Relaxed point defects in CaCd3Se4 (P-43m)

Each is one defect in a periodic cell, named by the atoms that it adds and removes. Nearby atoms may have rearranged, and its site needn't be the most stable one. Unless it was free, the lattice is the bulk crystal's, which may come from another functional.

One Se vacancy (Ca6Cd18Se23, charge +2), relaxed in r2SCAN+rVV10:
47
Lattice="-6.2099 -6.2099 6.2099 -6.2099 6.2099 6.2099 -6.2099 0 -12.4198" pbc="T T T"
Se -7.805 -1.589 -10.788
Se -7.868 1.492 -7.788
Cd -8.902 -2.736 -6.684
Cd -9.365 3.054 -6.223
Ca -6.173 0.025 -6.097
Se -7.855 -1.673 -4.582
Se -10.815 1.584 -4.617
Cd -12.414 3.055 -3.163
Cd -9.327 0.014 -3.125
Cd -3.07 -0.044 -3.071
Cd -6.177 3.077 -3.095
Cd -12.884 -2.734 -2.7
Se -7.87 -4.587 -1.67
Se -13.975 1.494 -1.66
Se -10.788 -1.668 -1.648
Se -17.002 -1.593 -1.608
Se -4.622 -1.602 -1.61
Se -7.856 1.628 -1.647
Se -10.894 4.543 -1.56
Cd -9.33 -3.145 0.041
Ca -12.299 0.023 0.045
Ca -6.255 0.009 -0.023
Cd -9.29 3.087 0.041
Se -13.983 -1.668 1.519
Se -7.844 -1.616 1.59
Se -4.656 1.643 1.583
Se -7.799 4.639 1.577
Se -10.753 -4.608 1.681
Se -10.734 1.61 1.665
Cd -6.262 -3.133 3.043
Cd -3.196 0.021 3.008
Cd -12.364 3.075 3.092
Cd -6.236 3.136 3.09
Cd -9.272 -0.027 3.151
Cd -15.135 -0.481 3.492
Se -4.658 -1.603 4.537
Se -7.796 -4.599 4.627
Se -10.848 -1.58 4.597
Se -7.8 1.635 4.595
Cd -9.398 -3.136 6.15
Ca -6.229 0.001 6.199
Ca -12.396 0.082 6.22
Cd -9.289 3.142 6.164
Ca -6.219 6.185 6.197
Se -7.89 -1.617 7.756
Se -10.778 1.689 7.802
Cd -9.389 0.014 9.236

One Se vacancy (Ca6Cd18Se23, charge +1, atomic moments summing to 0.4 μB), relaxed in r2SCAN+rVV10:
47
Lattice="-6.2099 -6.2099 6.2099 -6.2099 6.2099 6.2099 -6.2099 0 -12.4198" pbc="T T T"
Se -7.881 1.475 -7.762
Se -10.856 4.65 -7.762
Cd -8.934 -2.837 -6.574
Cd -9.341 3.108 -6.211
Ca -6.12 0.007 -6.116
Ca -12.099 -6.078 -5.884
Se -7.833 -1.64 -4.574
Se -10.843 1.603 -4.636
Se -13.974 4.645 -4.646
Cd -9.353 0.036 -3.139
Cd -12.417 3.108 -3.134
Cd -6.215 3.101 -3.105
Cd -3.013 -0.029 -3.015
Cd -12.8 -2.828 -2.716
Se -7.931 -4.647 -1.748
Se -13.98 1.483 -1.683
Se -10.776 -1.657 -1.624
Se -4.62 -1.595 -1.598
Se -7.851 1.607 -1.634
Se -10.83 4.617 -1.647
Cd -9.281 -3.188 0.01
Ca -6.26 -0.004 0.013
Cd -9.305 3.15 -0.024
Ca -12.333 0.004 0.064
Se -7.823 -1.668 1.626
Se -14.03 -1.621 1.581
Se -10.74 1.643 1.639
Se -4.647 1.63 1.62
Se -7.798 4.633 1.589
Se -10.726 -4.607 1.711
Cd -15.72 0.059 2.869
Cd -3.163 -0.033 3.009
Cd -6.255 -3.22 3.088
Cd -9.297 -0.035 3.119
Cd -12.395 3.06 3.136
Cd -6.24 3.146 3.124
Se -4.631 -1.659 4.554
Se -10.793 -1.642 4.608
Se -7.808 1.601 4.596
Se -7.659 -4.726 4.761
Ca -12.455 0.029 6.118
Cd -9.33 -3.211 6.157
Ca -6.225 -0.037 6.199
Cd -9.282 3.137 6.17
Se -10.812 1.625 7.748
Se -7.871 -1.652 7.793
Cd -9.425 -0.024 9.248

One Se vacancy (Ca6Cd18Se23, charge -1, atomic moments summing to 0.4 μB), relaxed in r2SCAN+rVV10:
47
Lattice="-6.2099 -6.2099 6.2099 -6.2099 6.2099 6.2099 -6.2099 0 -12.4198" pbc="T T T"
Se -7.752 -1.493 -10.854
Cd -9.328 -0.108 -9.186
Se -10.718 -1.841 -7.658
Se -7.88 1.592 -7.731
Ca -12.405 -0.121 -6.186
Ca -6.214 -0.062 -6.197
Cd -9.31 3.198 -6.162
Cd -9.358 -3.607 -5.953
Ca -12.165 -5.896 -5.929
Se -7.875 -1.714 -4.643
Se -10.831 1.607 -4.632
Se -13.893 -1.832 -4.512
Cd -12.163 -3.602 -3.172
Cd -9.342 -0.044 -3.155
Cd -15.422 -0.109 -3.127
Cd -3.111 0.014 -3.099
Cd -12.362 3.189 -3.106
Se -10.741 4.834 -1.808
Se -7.924 -4.632 -1.727
Se -10.831 -1.716 -1.686
Se -13.947 1.589 -1.69
Se -7.864 1.635 -1.667
Se -4.61 -1.604 -1.584
Se -17.084 -1.481 -1.528
Cd -9.395 3.235 -0.151
Cd -9.284 -3.106 -0.014
Ca -12.405 -0.068 -0.034
Ca -6.245 0.053 0.005
Se -10.785 1.644 1.548
Se -10.843 -4.559 1.628
Se -7.772 -1.648 1.649
Se -7.839 4.608 1.582
Se -14.194 -1.391 1.67
Se -4.605 1.58 1.704
Cd -15.978 0.803 2.609
Cd -12.539 -2.982 3.021
Cd -6.141 -3.181 3.144
Cd -9.315 0.015 3.092
Cd -12.425 3.093 3.112
Cd -6.209 3.165 3.154
Se -10.799 -1.637 4.601
Se -7.787 1.586 4.629
Se -7.758 -4.68 4.67
Ca -12.473 0.031 6.129
Cd -9.259 3.137 6.237
Cd -9.297 -3.152 6.25
Se -10.753 1.544 7.789

One Ca vacancy (Ca5Cd18Se24, charge -1, atomic moments summing to 0.6 μB), relaxed in r2SCAN+rVV10:
47
Lattice="-6.2099 -6.2099 6.2099 -6.2099 6.2099 6.2099 -6.2099 0 -12.4198" pbc="T T T"
Cd -9.257 -0.016 -9.365
Se -7.867 1.661 -7.798
Cd -9.41 3.249 -6.273
Cd -9.43 -3.246 -6.206
Ca -6.265 -0.007 -6.202
Se -11.007 -4.839 -4.802
Se -7.885 -1.687 -4.628
Se -14.031 -1.621 -4.588
Se -10.797 1.648 -4.613
Cd -12.394 -3.246 -3.22
Cd -12.436 3.231 -3.209
Cd -9.329 -0.013 -3.123
Cd -3.016 0.055 -3.019
Se -10.827 -1.678 -1.661
Se -14.019 1.67 -1.697
Se -7.824 -4.633 -1.631
Se -4.615 -1.585 -1.614
Se -7.814 1.587 -1.607
Se -10.808 4.627 -1.609
Se -17.201 -1.346 -1.423
Ca -12.434 0.008 -0.073
Cd -9.313 -3.127 -0.004
Cd -9.308 3.122 -0.004
Ca -6.205 0.001 0.074
Se -1.457 -1.376 1.453
Se -10.798 -4.635 1.625
Se -14.015 -1.592 1.607
Se -10.806 1.586 1.598
Se -7.814 4.619 1.61
Se -7.799 -1.691 1.667
Se -4.61 1.669 1.671
Cd -15.603 0.056 3.01
Cd -12.411 -3.101 3.097
Cd -9.295 -0.015 3.119
Cd -12.417 3.103 3.105
Cd -6.218 -3.255 3.215
Cd -6.148 3.249 3.207
Se -10.747 -1.675 4.628
Se -4.587 -1.618 4.578
Se -7.811 1.651 4.59
Se -7.619 -4.841 4.801
Cd -9.192 -3.241 6.191
Ca -12.366 -0.001 6.21
Ca -6.209 0.007 6.207
Cd -9.22 3.231 6.233
Se -10.739 1.658 7.798
Cd -9.379 -0.06 9.372

One interstitial Se atom (Ca6Cd18Se25, charge -2), loosely relaxed in r2SCAN+rVV10:
49
Lattice="-6.2099 -6.2099 6.2099 -6.2099 6.2099 6.2099 -6.2099 0 -12.4198" pbc="T T T"
Cd -9.263 0.044 -9.275
Se -10.78 -1.575 -7.801
Se -7.914 1.753 -7.734
Ca -6.221 0.08 -6.256
Cd -9.364 -3.234 -6.158
Ca -12.38 0.076 -6.2
Cd -9.241 3.389 -6.076
Se -7.83 -1.567 -4.648
Se -10.719 1.692 -4.631
Se -14.104 -1.344 -4.506
Se -11.065 -4.21 -4.327
Cd -12.341 3.299 -3.268
Cd -6.205 -3.057 -3.17
Cd -2.871 -0.087 -3.085
Cd -9.322 0.012 -3.102
Cd -12.584 -2.754 -2.88
Cd -15.712 0.065 -2.871
Cd -5.847 2.766 -2.772
Se -13.92 1.875 -1.805
Se -7.829 -4.545 -1.683
Se -4.501 -1.652 -1.683
Se -10.764 4.76 -1.716
Se -7.779 1.434 -1.465
Se -10.833 -1.39 -1.415
Cd -9.451 3.056 -0.182
Cd -9.366 -3.113 -0.038
Ca -6.153 -0.222 0.036
Ca -18.329 0.061 0.026
Ca -12.755 0.01 0.102
Se -15.551 -0.173 0.172
Se -7.895 4.537 1.374
Se -1.589 -1.448 1.479
Se -4.535 1.495 1.484
Se -10.891 1.597 1.534
Se -10.637 -4.767 1.623
Se -7.891 -1.66 1.652
Se -13.538 -1.929 2.048
Cd -6.39 2.902 2.791
Cd -15.395 -0.001 2.864
Cd -6.192 -3.062 3.134
Cd -9.459 -0.042 3.062
Se -4.967 4.395 4.281
Se -7.883 1.52 4.527
Se -7.697 -4.623 4.657
Se -10.642 -1.663 4.795
Ca -12.42 0.025 6.143
Cd -9.237 3.093 6.206
Cd -9.084 -3.116 6.367
Se -10.835 1.667 7.797

One interstitial Se atom (Ca6Cd18Se25, charge -1, atomic moments summing to 0.7 μB), loosely relaxed in r2SCAN+rVV10:
49
Lattice="-6.2099 -6.2099 6.2099 -6.2099 6.2099 6.2099 -6.2099 0 -12.4198" pbc="T T T"
Cd -9.252 0.038 -9.295
Se -7.879 1.724 -7.753
Cd -9.339 -3.097 -6.204
Ca -12.391 0.073 -6.202
Ca -6.214 0.055 -6.237
Cd -9.24 3.296 -6.066
Se -7.827 -1.551 -4.608
Se -10.74 1.666 -4.608
Se -14.034 -1.434 -4.512
Se -10.956 -4.251 -4.389
Cd -12.329 3.272 -3.223
Cd -2.918 -0.08 -3.093
Cd -9.317 0.025 -3.064
Cd -12.512 -2.818 -2.862
Cd -5.863 2.805 -2.813
Se -13.964 1.858 -1.78
Se -7.835 -4.548 -1.681
Se -4.519 -1.652 -1.683
Se -10.753 4.714 -1.663
Se -7.766 1.475 -1.474
Se -10.848 -1.392 -1.405
Cd -9.396 3.053 -0.101
Cd -9.356 -3.102 -0.033
Ca -6.151 -0.19 0.029
Ca -18.461 0.082 0.002
Ca -12.811 0.009 0.08
Se -15.742 -0.197 0.194
Se -1.582 -1.495 1.515
Se -4.515 1.515 1.491
Se -10.913 1.57 1.512
Se -7.83 4.525 1.468
Se -10.652 -4.743 1.611
Se -7.881 -1.643 1.638
Se -13.619 -1.927 1.994
Cd -15.412 -0.033 2.946
Cd -6.319 2.874 2.857
Cd -9.436 -0.017 3.044
Cd -12.405 3.132 3.037
Cd -6.196 -3.061 3.111
Se -4.825 4.441 4.317
Se -7.872 1.544 4.539
Se -7.746 -4.588 4.614
Se -4.592 -1.546 4.586
Se -10.672 -1.623 4.754
Ca -12.437 0.028 6.155
Cd -9.25 3.113 6.195
Cd -9.128 -3.086 6.319
Se -10.836 1.673 7.776
Cd -9.427 0.093 9.42

Se in place of one Ca atom (Ca5Cd18Se25, charge -2), relaxed in r2SCAN+rVV10:
48
Lattice="-6.2099 -6.2099 6.2099 -6.2099 6.2099 6.2099 -6.2099 0 -12.4198" pbc="T T T"
Se -7.953 1.664 -7.853
Cd -9.242 -2.874 -6.784
Ca -6.141 0.116 -6.38
Cd -9.503 3.201 -6.334
Ca -12.327 -0.161 -6.235
Se -7.736 -1.425 -4.705
Se -10.802 1.559 -4.646
Se -11.564 -5.502 -4.514
Se -10.129 -3.537 -4.471
Cd -12.518 3.096 -3.306
Cd -12.518 -3.084 -3.168
Cd -6.36 -3.082 -3.13
Cd -9.363 -0.048 -3.086
Cd -6.239 3.009 -3.123
Cd -3.001 -0.013 -2.981
Se -14.075 1.513 -1.834
Se -7.989 -4.704 -1.7
Se -4.614 -1.698 -1.631
Se -7.813 1.515 -1.559
Se -10.953 -1.52 -1.496
Se -10.933 4.287 -1.463
Cd -9.401 -3.127 -0.059
Ca -6.164 -0.091 0.052
Ca -12.614 0.088 0.084
Cd -9.307 2.95 0.128
Se -4.607 1.687 1.527
Se -10.764 -4.67 1.644
Se -14.099 -1.716 1.625
Se -7.872 -1.696 1.584
Se -7.821 4.538 1.635
Se -10.88 1.533 1.73
Cd -2.921 0.039 2.776
Cd -6.331 -3.309 3.087
Cd -15.789 -0.295 3.126
Cd -9.302 -0.078 3.147
Cd -6.111 3.144 3.198
Se -4.664 -1.471 4.172
Se -10.844 -1.688 4.588
Se -7.752 1.512 4.598
Se -7.591 -4.852 4.775
Se -4.888 4.807 4.789
Cd -9.203 -3.237 6.039
Ca -12.513 -0.047 6.137
Cd -9.224 3.076 6.209
Se -7.633 4.687 7.523
Se -10.854 1.562 7.705
Se -7.926 -1.611 7.751
Cd -9.562 -0.164 9.303

Ca in place of one Se atom (Ca7Cd18Se23, charge +2), relaxed in r2SCAN+rVV10:
48
Lattice="-6.2099 -6.2099 6.2099 -6.2099 6.2099 6.2099 -6.2099 0 -12.4198" pbc="T T T"
Se -7.884 1.427 -7.782
Se -10.654 -1.984 -7.651
Cd -9.374 -4.001 -6.278
Ca -6.171 -0.199 -6.266
Cd -9.47 2.981 -6.277
Ca -12.251 -6.075 -6.061
Se -7.98 -1.71 -4.671
Se -10.957 1.539 -4.686
Se -4.619 1.446 -4.612
Ca -9.847 -3.223 -3.312
Cd -9.297 0.204 -3.198
Cd -12.421 3.186 -3.19
Cd -6.171 -2.994 -3.075
Cd -3.034 -0.07 -3.08
Cd -6.136 3.031 -3.12
Cd -13.193 -2.528 -2.41
Se -10.695 4.789 -1.963
Se -13.86 1.394 -1.855
Se -7.989 -4.613 -1.801
Se -4.609 -1.555 -1.554
Se -7.835 1.649 -1.621
Se -10.87 -1.491 -1.478
Cd -9.315 3.304 -0.16
Ca -6.267 0.022 0.051
Cd -9.321 -3.177 0.179
Ca -12.398 0.202 0.186
Se -13.885 -1.848 1.35
Se -1.585 -1.557 1.52
Se -7.772 4.635 1.54
Se -10.699 1.829 1.627
Se -7.827 -1.644 1.668
Se -4.616 1.533 1.73
Cd -15.529 -0.047 2.312
Cd -3.201 -0.236 3.13
Cd -9.325 0.042 3.104
Cd -6.24 3.134 3.101
Cd -6.206 -3.165 3.154
Se -10.787 -1.647 4.576
Se -7.79 1.592 4.598
Se -7.776 -4.684 4.663
Ca -6.183 -0.176 6.051
Ca -12.472 0.035 6.052
Cd -9.401 -3.27 6.204
Cd -9.287 3.097 6.168
Se -7.854 -1.684 7.746
Se -10.885 1.639 7.707
Cd -9.43 -0.002 9.122
Se -10.827 -1.545 10.807

Ca in place of one Se atom (Ca7Cd18Se23, charge +4), relaxed in r2SCAN+rVV10:
48
Lattice="-6.2099 -6.2099 6.2099 -6.2099 6.2099 6.2099 -6.2099 0 -12.4198" pbc="T T T"
Se -7.924 1.469 -7.757
Cd -8.948 -2.668 -7
Cd -9.38 3.082 -6.167
Ca -6.233 -0.024 -6.127
Se -7.906 -1.762 -4.605
Se -10.763 1.584 -4.556
Se -13.88 4.647 -4.615
Ca -9.728 -3.6 -3.547
Cd -12.357 3.098 -3.16
Cd -9.239 0.127 -3.061
Cd -3.162 0.289 -3.142
Cd -13.247 -2.694 -2.736
Se -10.856 -1.746 -1.777
Se -7.889 -4.621 -1.69
Se -13.934 1.508 -1.666
Se -7.793 1.713 -1.571
Se -17.004 -1.57 -1.504
Se -4.407 -1.56 -1.544
Se -10.839 4.475 -1.422
Ca -6.25 -0.071 -0.057
Ca -12.214 0.058 -0.005
Cd -9.31 -3.053 0.118
Cd -9.161 3.134 0.245
Se -4.544 1.549 1.407
Se -13.899 -1.63 1.463
Se -10.897 -4.521 1.56
Se -7.876 -1.546 1.657
Se -10.723 1.617 1.692
Se -7.735 4.673 1.857
Cd -3.094 0.001 2.898
Cd -5.861 3.004 3.018
Cd -6.37 -3.105 3.158
Cd -12.346 -3.033 3.163
Cd -12.174 3.144 3.191
Cd -9.213 0.121 3.254
Cd -15.067 -0.782 3.543
Se -4.721 -1.451 4.466
Se -10.798 -1.501 4.615
Se -7.756 1.864 4.641
Se -7.723 -4.66 4.74
Ca -7.354 4.99 5.019
Cd -9.314 -3.097 6.088
Ca -6.229 0.132 6.203
Ca -12.447 -0.005 6.277
Cd -9.369 3.02 6.517
Se -7.971 -1.448 7.707
Se -10.964 1.627 7.928
Cd -9.47 0.045 9.35

Ca in place of one Se atom (Ca7Cd18Se23, charge -2), relaxed in r2SCAN+rVV10:
48
Lattice="-6.2099 -6.2099 6.2099 -6.2099 6.2099 6.2099 -6.2099 0 -12.4198" pbc="T T T"
Cd -9.188 0.083 -9.439
Se -7.885 1.632 -7.764
Cd -9.976 -3.539 -6.549
Ca -6.242 -0.042 -6.263
Cd -9.335 3.128 -6.206
Ca -12.326 -0.133 -6.137
Ca -12.014 -5.82 -5.811
Se -13.851 4.697 -4.682
Se -10.76 1.583 -4.57
Se -7.827 -1.594 -4.548
Cd -12.748 -3.57 -3.76
Ca -9.712 -3.467 -3.521
Cd -6.127 2.96 -3.174
Cd -12.382 3.098 -3.114
Cd -6.127 -2.995 -3.019
Cd -2.928 0.007 -3.031
Cd -9.237 0.098 -2.987
Se -10.849 -1.616 -1.658
Se -14.013 1.63 -1.718
Se -7.857 -4.545 -1.639
Se -4.469 -1.577 -1.542
Se -17.112 -1.492 -1.465
Se -7.69 1.595 -1.478
Se -10.783 4.442 -1.472
Cd -9.346 -3.046 0.039
Ca -12.5 -0.005 -0.041
Ca -6.121 -0.064 0.129
Cd -9.3 3.02 0.115
Se -10.701 -4.746 1.586
Se -13.906 -1.757 1.611
Se -4.571 1.717 1.589
Se -7.913 -1.556 1.658
Se -10.877 1.568 1.681
Se -7.747 4.553 1.654
Cd -16.041 -0.276 2.598
Cd -6.282 -3.075 3.11
Cd -9.338 0.061 3.215
Cd -6.133 3.123 3.223
Se -4.636 -1.429 4.315
Se -10.876 -1.621 4.556
Se -7.692 -4.63 4.726
Se -7.737 1.574 4.687
Cd -9.301 -3.042 6.134
Ca -12.483 0.01 6.161
Cd -9.182 3.119 6.296
Se -8.055 -1.434 7.784
Se -10.903 1.686 7.751
Cd -9.468 0.088 9.358

Ca in place of one Se atom (Ca7Cd18Se23, charge +3, atomic moments summing to 0.3 μB), relaxed in r2SCAN+rVV10:
48
Lattice="-6.2099 -6.2099 6.2099 -6.2099 6.2099 6.2099 -6.2099 0 -12.4198" pbc="T T T"
Se -7.919 1.48 -7.809
Cd -9.398 -3.22 -6.654
Cd -9.455 3.05 -6.263
Ca -12.17 -5.952 -6.182
Ca -6.301 -0.065 -6.142
Se -13.876 4.742 -4.75
Se -7.976 -1.782 -4.619
Se -4.605 1.438 -4.56
Se -10.853 1.583 -4.614
Ca -9.748 -3.576 -3.433
Cd -12.474 3.131 -3.231
Cd -3.023 -0.101 -3.062
Cd -9.331 0.083 -3.125
Cd -6.157 2.983 -3.123
Cd -13.209 -2.663 -2.75
Se -13.959 1.49 -1.767
Se -7.892 -4.686 -1.665
Se -10.902 -1.729 -1.682
Se -4.613 -1.591 -1.575
Se -7.871 1.622 -1.621
Se -10.913 4.527 -1.562
Ca -6.242 0.023 0.005
Ca -12.363 0.054 0.006
Cd -9.323 3.076 0.072
Cd -9.399 -3.202 0.159
Se -13.929 -1.769 1.441
Se -7.897 -1.615 1.539
Se -7.787 4.62 1.536
Se -4.631 1.653 1.586
Se -10.79 1.587 1.655
Cd -3.13 -0.036 2.899
Cd -6.308 -3.114 3.024
Cd -9.307 -0.045 3.142
Cd -12.295 3.119 3.119
Cd -6.234 3.134 3.081
Cd -15.034 -0.78 3.504
Se -4.654 -1.572 4.432
Se -10.89 -1.619 4.546
Se -7.821 1.622 4.542
Se -7.781 -4.635 4.593
Cd -9.417 -3.192 6.074
Ca -6.201 0.017 6.118
Cd -9.204 3.167 6.158
Ca -12.324 0.053 6.25
Se -7.96 -1.548 7.622
Se -10.774 1.765 7.768
Cd -9.441 0.032 9.19
Se -10.83 -1.557 10.791

Ca in place of one Se atom (Ca7Cd18Se23, charge +1, atomic moments summing to 0.5 μB), relaxed in r2SCAN+rVV10:
48
Lattice="-6.2099 -6.2099 6.2099 -6.2099 6.2099 6.2099 -6.2099 0 -12.4198" pbc="T T T"
Se -7.85 1.464 -7.833
Cd -9.688 -3.745 -6.524
Cd -9.373 3.03 -6.268
Ca -6.197 -0.118 -6.195
Ca -12.057 -5.977 -5.984
Se -10.854 1.582 -4.651
Se -13.876 4.67 -4.746
Se -7.923 -1.689 -4.628
Se -4.588 1.477 -4.554
Ca -9.776 -3.414 -3.459
Cd -9.266 0.132 -3.163
Cd -12.452 3.116 -3.155
Cd -6.185 3.018 -3.096
Cd -6.174 -3.005 -3.013
Cd -2.986 -0.031 -3.039
Cd -13.149 -2.583 -2.631
Se -13.954 1.423 -1.819
Se -7.954 -4.622 -1.725
Se -17.028 -1.561 -1.595
Se -10.879 -1.599 -1.599
Se -7.829 1.602 -1.561
Se -10.806 4.518 -1.636
Se -4.556 -1.56 -1.548
Cd -9.323 3.12 0.04
Cd -9.325 -3.204 0.123
Ca -6.219 -0.005 0.06
Ca -12.429 0.106 0.1
Se -13.933 -1.789 1.485
Se -7.887 -1.616 1.616
Se -4.6 1.645 1.621
Se -7.779 4.612 1.586
Se -10.808 1.679 1.706
Cd -15.87 -0.292 2.566
Cd -3.099 -0.086 2.921
Cd -6.238 -3.104 3.075
Cd -6.215 3.138 3.126
Cd -9.338 0.003 3.151
Se -4.498 -1.682 4.47
Se -10.824 -1.653 4.585
Se -7.784 1.588 4.592
Se -7.661 -4.685 4.668
Cd -9.337 -3.238 6.097
Ca -6.112 -0.078 6.079
Ca -12.478 0.015 6.098
Cd -9.229 3.115 6.195
Se -7.893 -1.583 7.648
Se -10.872 1.658 7.695
Cd -9.458 0 9.152

Ca in place of one Se atom (Ca7Cd18Se23, charge -1, atomic moments summing to 0.5 μB), relaxed in r2SCAN+rVV10:
48
Lattice="-6.2099 -6.2099 6.2099 -6.2099 6.2099 6.2099 -6.2099 0 -12.4198" pbc="T T T"
Cd -9.108 0.095 -9.477
Se -7.681 1.718 -7.978
Se -10.892 4.66 -7.637
Cd -10.205 -3.169 -6.396
Ca -6.25 -0.031 -6.293
Cd -9.246 3.03 -6.286
Ca -12.366 -0.031 -6.177
Ca -12.004 -5.877 -5.787
Se -13.819 4.635 -4.663
Se -7.839 -1.635 -4.598
Se -4.516 1.44 -4.606
Se -10.773 1.607 -4.565
Cd -12.559 -3.195 -3.873
Ca -9.534 -3.581 -3.441
Cd -6.162 2.954 -3.169
Cd -6.079 -3.008 -3.037
Cd -2.916 0.013 -3.014
Cd -9.261 0.052 -3.044
Cd -12.5 2.976 -3.009
Cd -15.678 0.093 -2.942
Se -10.867 -1.703 -1.729
Se -7.746 -4.56 -1.556
Se -4.482 -1.554 -1.539
Se -7.734 1.559 -1.515
Se -14.234 1.716 -1.452
Se -10.848 4.362 -1.454
Ca -12.499 -0.042 -0.09
Cd -9.359 -3.106 0.054
Ca -6.139 -0.04 0.125
Cd -9.288 2.991 0.12
Se -13.924 -1.778 1.571
Se -7.928 -1.572 1.625
Se -4.552 1.708 1.599
Se -10.892 1.526 1.651
Se -7.762 4.553 1.651
Cd -16.074 -0.387 2.657
Cd -6.296 -3.085 3.062
Cd -9.353 0.029 3.193
Cd -6.142 3.127 3.202
Se -4.702 -1.323 4.246
Se -10.864 -1.663 4.544
Se -7.788 1.602 4.636
Se -7.638 -4.633 4.753
Cd -9.301 -3.071 6.129
Ca -12.389 -0.036 6.223
Cd -9.205 3.129 6.278
Se -8.095 -1.35 7.747
Se -10.844 1.677 7.806

Cd in place of one Se atom (Ca6Cd19Se23, charge +4), relaxed in r2SCAN+rVV10:
48
Lattice="-6.2099 -6.2099 6.2099 -6.2099 6.2099 6.2099 -6.2099 0 -12.4198" pbc="T T T"
Se -7.826 -1.58 -10.797
Se -7.981 1.424 -7.808
Cd -8.973 -2.748 -6.928
Cd -9.454 3.043 -6.289
Ca -6.188 0.033 -6.221
Se -7.875 -1.709 -4.694
Se -10.913 1.59 -4.689
Se -4.6 1.442 -4.505
Cd -9.371 0.21 -3.181
Cd -12.475 3.047 -3.198
Cd -9.251 -3.121 -3.074
Cd -6.176 3.019 -3.144
Cd -3.009 -0.096 -3.035
Cd -13.173 -2.782 -2.773
Se -10.918 -1.752 -1.71
Se -14.005 1.446 -1.714
Se -7.871 1.635 -1.655
Se -4.61 -1.592 -1.568
Se -10.93 4.473 -1.567
Ca -12.376 0.018 0.016
Ca -6.282 0.01 -0.039
Cd -9.304 3.078 0.053
Cd -9.381 -3.212 0.262
Se -13.965 -1.773 1.426
Se -4.707 1.661 1.53
Se -7.855 -1.62 1.56
Se -10.718 1.506 1.592
Se -7.82 4.613 1.555
Cd -3.279 0.012 2.907
Cd -6.301 -3.165 3.022
Cd -12.106 3.038 3.095
Cd -6.257 3.115 3.073
Cd -9.264 -0.064 3.167
Cd -15.115 -0.756 3.453
Se -10.889 -1.616 4.517
Se -4.742 -1.568 4.471
Se -14.073 1.478 4.53
Se -7.809 -4.604 4.614
Se -7.839 1.635 4.555
Cd -9.453 -3.168 6.081
Ca -6.308 -0.017 6.153
Cd -9.257 3.122 6.175
Ca -6.233 6.188 6.19
Ca -12.323 -0.021 6.264
Se -8.001 -1.591 7.681
Se -10.813 1.718 7.765
Cd -9.481 0.019 9.197
Se -10.842 -1.591 10.775

Cd in place of one Se atom (Ca6Cd19Se23, charge -2), relaxed in r2SCAN+rVV10:
48
Lattice="-6.2099 -6.2099 6.2099 -6.2099 6.2099 6.2099 -6.2099 0 -12.4198" pbc="T T T"
Se -7.671 1.586 -7.833
Cd -10.019 -3.556 -7.243
Cd -9.191 3.053 -6.271
Ca -6.432 -0.269 -6.112
Ca -12.302 -0.158 -6.121
Ca -11.992 -5.752 -5.846
Se -13.791 4.758 -4.731
Cd -9.932 -3.913 -4.554
Se -4.645 1.358 -4.611
Se -10.636 1.528 -4.632
Se -8.065 -1.842 -4.412
Cd -12.282 -3.214 -3.369
Cd -12.155 3.199 -3.262
Cd -6.163 2.871 -3.065
Cd -15.538 0.025 -3.04
Cd -3.03 -0.015 -3.011
Cd -6.276 -3.073 -2.862
Cd -9.39 -0.092 -2.876
Se -13.817 1.718 -1.893
Se -10.732 4.671 -1.56
Se -4.561 -1.565 -1.467
Se -7.805 -4.64 -1.365
Se -17.018 -1.5 -1.412
Se -11.1 -1.492 -1.422
Se -7.796 1.513 -1.439
Cd -9.577 -3.145 -0.055
Cd -9.325 3.114 0.052
Ca -6.177 -0.043 0.248
Ca -12.735 0.188 0.197
Se -8.077 -1.613 1.567
Se -4.575 1.801 1.594
Se -13.936 -1.839 1.706
Se -10.889 1.716 1.717
Se -7.777 4.541 1.722
Cd -15.484 0.035 2.943
Cd -2.911 0.184 2.902
Cd -6.411 -3.052 3.008
Cd -9.363 0.091 3.154
Cd -6.135 3.144 3.3
Se -4.749 -1.269 4.109
Se -10.873 -1.613 4.543
Se -7.709 -4.638 4.699
Se -7.752 1.552 4.717
Cd -9.281 -3.015 6.114
Ca -12.34 -0.045 6.35
Cd -9.184 3.155 6.285
Se -7.943 -1.56 7.841
Se -10.794 1.722 7.876

Cd in place of one Se atom (Ca6Cd19Se23, charge +3, atomic moments summing to 0.4 μB), relaxed in r2SCAN+rVV10:
48
Lattice="-6.2099 -6.2099 6.2099 -6.2099 6.2099 6.2099 -6.2099 0 -12.4198" pbc="T T T"
Se -7.932 1.454 -7.773
Cd -9.017 -2.864 -6.764
Cd -9.436 3.086 -6.286
Ca -6.249 -0.046 -6.122
Ca -12.242 -5.999 -6.015
Se -10.86 1.589 -4.66
Se -7.95 -1.774 -4.575
Se -4.603 1.498 -4.535
Cd -9.758 -3.6 -3.565
Cd -12.47 3.086 -3.224
Cd -9.345 0.132 -3.141
Cd -6.183 3.058 -3.115
Cd -3.033 -0.068 -3.045
Cd -12.983 -2.856 -2.815
Se -10.781 -1.786 -1.754
Se -7.937 -4.587 -1.749
Se -13.98 1.459 -1.737
Se -4.627 -1.599 -1.597
Se -7.846 1.619 -1.634
Se -10.928 4.518 -1.577
Ca -12.328 -0.047 -0.062
Ca -6.253 0.002 0.012
Cd -9.296 3.096 0.031
Cd -9.358 -3.19 0.162
Se -13.975 -1.713 1.464
Se -1.559 -1.525 1.541
Se -7.81 4.64 1.548
Se -7.849 -1.65 1.597
Se -10.77 1.54 1.57
Se -4.672 1.66 1.607
Cd -6.284 -3.211 3.049
Cd -3.205 -0.021 2.959
Cd -9.297 -0.042 3.13
Cd -12.233 3.058 3.079
Cd -6.252 3.168 3.105
Cd -15.246 -0.539 3.35
Se -4.697 -1.614 4.5
Se -7.834 1.629 4.55
Se -10.857 -1.611 4.567
Se -7.767 -4.667 4.671
Cd -9.413 -3.187 6.117
Ca -12.421 0.05 6.159
Ca -6.273 -0.007 6.159
Cd -9.26 3.141 6.16
Se -7.942 -1.614 7.721
Se -10.807 1.671 7.741
Cd -9.471 -0.021 9.217
Se -10.896 -1.515 10.862
